Relaxed structures from a DFT study of Ti(CH3CH(CH3)O)(NH2) adsorbed on N/Ti-terminated TiN(100)

They can include metastable forms and reference structures, such as a clean host or a free molecule. Learned potentials proposed many of the starting structures, and made any amorphous part.

A slab (C3H9N49OTi49), relaxed in rev-vdW-DF2 with the first 48 atoms held:
111
Lattice="10.7848 0 0 -4.148 9.9552 0 0 0 25" pbc="T T F"
N 0.01 0 6
Ti 2.084 0.415 6
N 4.158 0.83 6
Ti 6.232 1.244 6
N 8.306 1.659 6
Ti -0.405 2.074 6
N 1.669 2.489 6
Ti 3.743 2.904 6
N 5.817 3.318 6
Ti 7.891 3.733 6
N -0.82 4.148 6
Ti 1.254 4.563 6
N 3.328 4.978 6
Ti 5.402 5.392 6
N 7.476 5.807 6
Ti -1.234 6.222 6
N 0.84 6.637 6
Ti 2.914 7.052 6
N 4.988 7.466 6
Ti 7.062 7.881 6
N -1.649 8.296 6
Ti 0.425 8.711 6
N 2.499 9.126 6
Ti 4.573 9.54 6
Ti 0.01 0 8.115
N 2.084 0.415 8.115
Ti 4.158 0.83 8.115
N 6.232 1.244 8.115
Ti 8.306 1.659 8.115
N -0.405 2.074 8.115
Ti 1.669 2.489 8.115
N 3.743 2.904 8.115
Ti 5.817 3.318 8.115
N 7.891 3.733 8.115
Ti -0.82 4.148 8.115
N 1.254 4.563 8.115
Ti 3.328 4.978 8.115
N 5.402 5.392 8.115
Ti 7.476 5.807 8.115
N -1.234 6.222 8.115
Ti 0.84 6.637 8.115
N 2.914 7.052 8.115
Ti 4.988 7.466 8.115
N 7.062 7.881 8.115
Ti -1.649 8.296 8.115
N 0.425 8.711 8.115
Ti 2.499 9.126 8.115
N 4.573 9.54 8.115
N 0.01 0 10.238
Ti 2.094 0.435 10.224
Ti 6.208 1.266 10.233
N 8.307 1.659 10.24
Ti -0.38 2.081 10.231
N 1.671 2.491 10.248
Ti 7.868 3.727 10.224
N -0.82 4.148 10.237
Ti 1.278 4.548 10.226
N 3.329 4.977 10.249
Ti 5.394 5.367 10.232
N 7.476 5.807 10.239
Ti -1.23 6.219 10.209
N 0.839 6.635 10.24
Ti 2.914 7.043 10.218
N 4.988 7.465 10.24
Ti 7.061 7.881 10.21
N -1.65 8.297 10.239
Ti 0.425 8.72 10.218
N 2.499 9.13 10.241
Ti 4.567 9.542 10.208
N 4.157 0.832 10.251
Ti 3.742 2.905 10.316
N 5.814 3.317 10.251
Ti 8.324 1.644 12.225
Ti -0.832 4.164 12.223
Ti 7.481 5.824 12.226
Ti 0.823 6.643 12.23
Ti 5.002 7.481 12.23
Ti -1.663 8.282 12.228
Ti 2.514 9.122 12.231
Ti -4.14 9.937 12.226
Ti 4.17 0.738 12.298
Ti 1.579 2.477 12.338
Ti 3.312 5.072 12.299
N 2.071 0.388 12.358
N 6.25 1.227 12.372
N -0.425 2.066 12.389
N 3.736 2.905 12.367
Ti 5.909 3.334 12.36
N 7.914 3.74 12.383
N 1.236 4.584 12.353
N 5.415 5.418 12.373
N -1.235 6.224 12.382
N 2.913 7.066 12.395
N 7.062 7.881 12.384
N 0.423 8.7 12.395
N 4.575 9.538 12.382
Ti 3.7 2.916 14.241
O 1.854 2.509 14.53
N 5.663 3.278 14.611
H -0.677 3.394 14.842
H 6.259 2.546 15.01
H 5.942 4.177 15.017
H 0.391 1.183 15.08
C 0.912 2.068 15.5
C -0.116 3.163 15.762
H 0.383 4.08 16.108
H 2.392 0.875 16.541
H -0.842 2.841 16.524
C 1.646 1.652 16.769
H 2.161 2.52 17.215
H 0.945 1.252 17.517

A slab (C3H9N49OTi49), relaxed in rev-vdW-DF2 with the first 48 atoms held:
111
Lattice="10.7848 0 0 -4.148 9.9552 0 0 0 25" pbc="T T F"
N 0.01 0 6
Ti 2.084 0.415 6
N 4.158 0.83 6
Ti 6.232 1.244 6
N 8.306 1.659 6
Ti -0.405 2.074 6
N 1.669 2.489 6
Ti 3.743 2.904 6
N 5.817 3.318 6
Ti 7.891 3.733 6
N -0.82 4.148 6
Ti 1.254 4.563 6
N 3.328 4.978 6
Ti 5.402 5.392 6
N 7.476 5.807 6
Ti -1.234 6.222 6
N 0.84 6.637 6
Ti 2.914 7.052 6
N 4.988 7.466 6
Ti 7.062 7.881 6
N -1.649 8.296 6
Ti 0.425 8.711 6
N 2.499 9.126 6
Ti 4.573 9.54 6
Ti 0.01 0 8.115
N 2.084 0.415 8.115
Ti 4.158 0.83 8.115
N 6.232 1.244 8.115
Ti 8.306 1.659 8.115
N -0.405 2.074 8.115
Ti 1.669 2.489 8.115
N 3.743 2.904 8.115
Ti 5.817 3.318 8.115
N 7.891 3.733 8.115
Ti -0.82 4.148 8.115
N 1.254 4.563 8.115
Ti 3.328 4.978 8.115
N 5.402 5.392 8.115
Ti 7.476 5.807 8.115
N -1.234 6.222 8.115
Ti 0.84 6.637 8.115
N 2.914 7.052 8.115
Ti 4.988 7.466 8.115
N 7.062 7.881 8.115
Ti -1.649 8.296 8.115
N 0.425 8.711 8.115
Ti 2.499 9.126 8.115
N 4.573 9.54 8.115
N 0.012 0 10.24
Ti 2.104 0.433 10.232
Ti 6.203 1.258 10.233
N 8.302 1.657 10.241
Ti -0.396 2.078 10.219
N 1.67 2.488 10.249
Ti 7.883 3.729 10.218
N -0.818 4.149 10.24
Ti 1.277 4.546 10.227
N 3.327 4.975 10.248
Ti 5.388 5.377 10.224
N 7.476 5.808 10.239
Ti -1.23 6.219 10.209
N 0.839 6.637 10.238
Ti 2.917 7.026 10.23
N 4.988 7.467 10.237
Ti 7.061 7.882 10.21
N -1.649 8.297 10.239
Ti 0.422 8.736 10.224
N 2.499 9.125 10.24
Ti 4.569 9.544 10.209
N 4.158 0.834 10.251
Ti 3.741 2.904 10.315
N 5.815 3.318 10.251
Ti 8.316 1.646 12.231
Ti -0.832 4.162 12.23
Ti 7.485 5.826 12.228
Ti 0.82 6.643 12.223
Ti 5.004 7.476 12.225
Ti -1.663 8.286 12.227
Ti 2.519 9.116 12.225
Ti 6.639 9.937 12.23
Ti 1.576 2.469 12.3
Ti 5.907 3.342 12.296
Ti 3.305 5.066 12.337
N 2.066 0.394 12.374
Ti 4.179 0.74 12.361
N 6.255 1.235 12.372
N -0.419 2.07 12.395
N 3.739 2.91 12.367
N 7.901 3.739 12.395
N 1.229 4.572 12.355
N 5.423 5.415 12.357
N -1.236 6.223 12.382
N 2.913 7.074 12.388
N 7.062 7.881 12.384
N 0.428 8.687 12.384
N 4.576 9.54 12.382
Ti 3.709 2.94 14.24
O 3.414 4.808 14.529
N 4.141 0.992 14.61
H 1.769 6.885 14.926
H 3.418 0.389 15.017
H 5.045 0.722 15.009
H 4.23 6.64 14.96
C 3.607 5.867 15.46
C 2.262 6.484 15.825
H 1.605 5.725 16.277
H 5.319 4.901 16.371
H 2.395 7.311 16.538
C 4.361 5.348 16.678
H 3.763 4.583 17.201
H 4.569 6.162 17.388

A slab (C3H9N49OTi49), relaxed in rev-vdW-DF2 with the first 48 atoms held:
111
Lattice="10.7848 0 0 -4.148 9.9552 0 0 0 25" pbc="T T F"
N 0.01 0 6
Ti 2.084 0.415 6
N 4.158 0.83 6
Ti 6.232 1.244 6
N 8.306 1.659 6
Ti -0.405 2.074 6
N 1.669 2.489 6
Ti 3.743 2.904 6
N 5.817 3.318 6
Ti 7.891 3.733 6
N -0.82 4.148 6
Ti 1.254 4.563 6
N 3.328 4.978 6
Ti 5.402 5.392 6
N 7.476 5.807 6
Ti -1.234 6.222 6
N 0.84 6.637 6
Ti 2.914 7.052 6
N 4.988 7.466 6
Ti 7.062 7.881 6
N -1.649 8.296 6
Ti 0.425 8.711 6
N 2.499 9.126 6
Ti 4.573 9.54 6
Ti 0.01 0 8.115
N 2.084 0.415 8.115
Ti 4.158 0.83 8.115
N 6.232 1.244 8.115
Ti 8.306 1.659 8.115
N -0.405 2.074 8.115
Ti 1.669 2.489 8.115
N 3.743 2.904 8.115
Ti 5.817 3.318 8.115
N 7.891 3.733 8.115
Ti -0.82 4.148 8.115
N 1.254 4.563 8.115
Ti 3.328 4.978 8.115
N 5.402 5.392 8.115
Ti 7.476 5.807 8.115
N -1.234 6.222 8.115
Ti 0.84 6.637 8.115
N 2.914 7.052 8.115
Ti 4.988 7.466 8.115
N 7.062 7.881 8.115
Ti -1.649 8.296 8.115
N 0.425 8.711 8.115
Ti 2.499 9.126 8.115
N 4.573 9.54 8.115
N 0.011 -0.001 10.249
Ti 2.075 0.389 10.232
N 4.157 0.829 10.239
Ti 6.236 1.241 10.209
N 8.305 1.657 10.24
Ti -0.405 2.065 10.219
N 1.67 2.487 10.24
Ti 3.742 2.904 10.21
N 5.817 3.319 10.239
Ti 7.891 3.742 10.218
N -0.819 4.152 10.241
Ti 1.249 4.564 10.209
N 3.328 4.977 10.237
Ti 5.412 5.412 10.224
Ti -1.258 6.243 10.233
N 0.84 6.637 10.24
Ti 2.938 7.058 10.23
N 4.989 7.468 10.248
Ti 0.401 8.704 10.224
N 2.498 9.126 10.237
Ti 4.596 9.526 10.227
N 7.476 5.809 10.251
Ti 7.06 7.883 10.315
N -1.653 8.294 10.251
Ti 4.162 0.846 12.227
Ti 8.289 1.665 12.23
Ti 1.683 2.503 12.23
Ti 5.803 3.303 12.228
Ti -0.804 4.144 12.231
Ti 3.326 4.959 12.225
Ti 0.857 6.622 12.225
Ti 2.486 9.141 12.223
Ti -0.007 0.094 12.3
Ti 7.489 5.715 12.297
Ti 4.897 7.455 12.337
N 2.096 0.44 12.374
N 6.231 1.246 12.382
N -0.406 2.088 12.395
N 3.744 2.903 12.384
N 7.89 3.723 12.395
N 1.256 4.56 12.382
N 5.39 5.365 12.357
N -1.217 6.204 12.372
N 2.893 7.043 12.388
N 7.054 7.883 12.367
Ti -1.559 8.311 12.361
N 0.447 8.717 12.384
N 4.554 9.56 12.354
Ti 7.015 7.896 14.24
O 5.174 7.463 14.529
N -1.806 8.251 14.611
H 2.634 8.253 14.895
H 3.757 6.054 14.992
H -1.21 7.519 15.01
H -1.527 9.15 15.018
C 4.251 6.927 15.47
C 3.189 7.968 15.803
H 3.658 8.869 16.226
H 5.767 5.707 16.424
H 2.466 7.567 16.529
C 5.001 6.445 16.707
H 5.495 7.294 17.209
H 4.314 5.977 17.427

A slab (C3H9N49OTi49), relaxed in rev-vdW-DF2 with the first 48 atoms held:
111
Lattice="10.7848 0 0 -4.148 9.9552 0 0 0 25" pbc="T T F"
N 0.01 0 6
Ti 2.084 0.415 6
N 4.158 0.83 6
Ti 6.232 1.244 6
N 8.306 1.659 6
Ti -0.405 2.074 6
N 1.669 2.489 6
Ti 3.743 2.904 6
N 5.817 3.318 6
Ti 7.891 3.733 6
N -0.82 4.148 6
Ti 1.254 4.563 6
N 3.328 4.978 6
Ti 5.402 5.392 6
N 7.476 5.807 6
Ti -1.234 6.222 6
N 0.84 6.637 6
Ti 2.914 7.052 6
N 4.988 7.466 6
Ti 7.062 7.881 6
N -1.649 8.296 6
Ti 0.425 8.711 6
N 2.499 9.126 6
Ti 4.573 9.54 6
Ti 0.01 0 8.115
N 2.084 0.415 8.115
Ti 4.158 0.83 8.115
N 6.232 1.244 8.115
Ti 8.306 1.659 8.115
N -0.405 2.074 8.115
Ti 1.669 2.489 8.115
N 3.743 2.904 8.115
Ti 5.817 3.318 8.115
N 7.891 3.733 8.115
Ti -0.82 4.148 8.115
N 1.254 4.563 8.115
Ti 3.328 4.978 8.115
N 5.402 5.392 8.115
Ti 7.476 5.807 8.115
N -1.234 6.222 8.115
Ti 0.84 6.637 8.115
N 2.914 7.052 8.115
Ti 4.988 7.466 8.115
N 7.062 7.881 8.115
Ti -1.649 8.296 8.115
N 0.425 8.711 8.115
Ti 2.499 9.126 8.115
N 4.573 9.54 8.115
N 0.01 -0.001 10.238
Ti 2.081 0.418 10.21
N 4.16 0.83 10.24
Ti 6.252 1.262 10.232
Ti -0.434 2.088 10.232
N 1.665 2.486 10.241
Ti 3.752 2.906 10.219
Ti 1.246 4.559 10.218
N 3.33 4.979 10.239
Ti 5.426 5.378 10.227
Ti -1.25 6.205 10.226
N 0.839 6.637 10.239
Ti 2.919 7.049 10.209
N 4.988 7.466 10.237
Ti 7.066 7.854 10.232
N -1.649 8.296 10.236
Ti 0.423 8.711 10.211
N 2.499 9.126 10.239
Ti 4.57 9.564 10.224
N 8.306 1.664 10.25
N 5.819 3.318 10.25
Ti 7.89 3.736 10.318
N -0.822 4.148 10.25
N 7.475 5.804 10.252
Ti 4.15 0.811 12.23
Ti 1.68 2.476 12.231
Ti 3.316 4.99 12.229
Ti 0.848 6.655 12.227
Ti 4.967 7.472 12.224
Ti -1.632 8.303 12.228
Ti 2.485 9.115 12.226
Ti -4.118 9.947 12.22
Ti 5.725 3.298 12.299
Ti -0.729 4.171 12.299
Ti 7.457 5.901 12.349
N 2.087 0.414 12.383
N 6.214 1.224 12.373
Ti 8.326 1.567 12.36
N -0.382 2.065 12.371
N 3.731 2.899 12.395
N 7.889 3.74 12.367
N 1.265 4.568 12.395
N 5.377 5.402 12.355
N -1.214 6.243 12.355
N 2.911 7.051 12.382
N 7.059 7.907 12.379
N 0.426 8.71 12.385
N 4.575 9.517 12.382
Ti 7.886 3.765 14.24
O 7.516 5.615 14.549
N 8.28 1.808 14.611
H 5.83 7.796 14.784
H -2.51 8.277 14.76
H 7.556 1.206 15.018
H 9.184 1.537 15.01
H -1.346 7.133 15.508
H 5.197 6.319 15.584
C 7.359 6.521 15.643
C 5.954 7.115 15.644
C -2.34 7.592 15.609
H -2.361 8.195 16.53
H 7.485 5.932 16.575
H 5.782 7.7 16.56
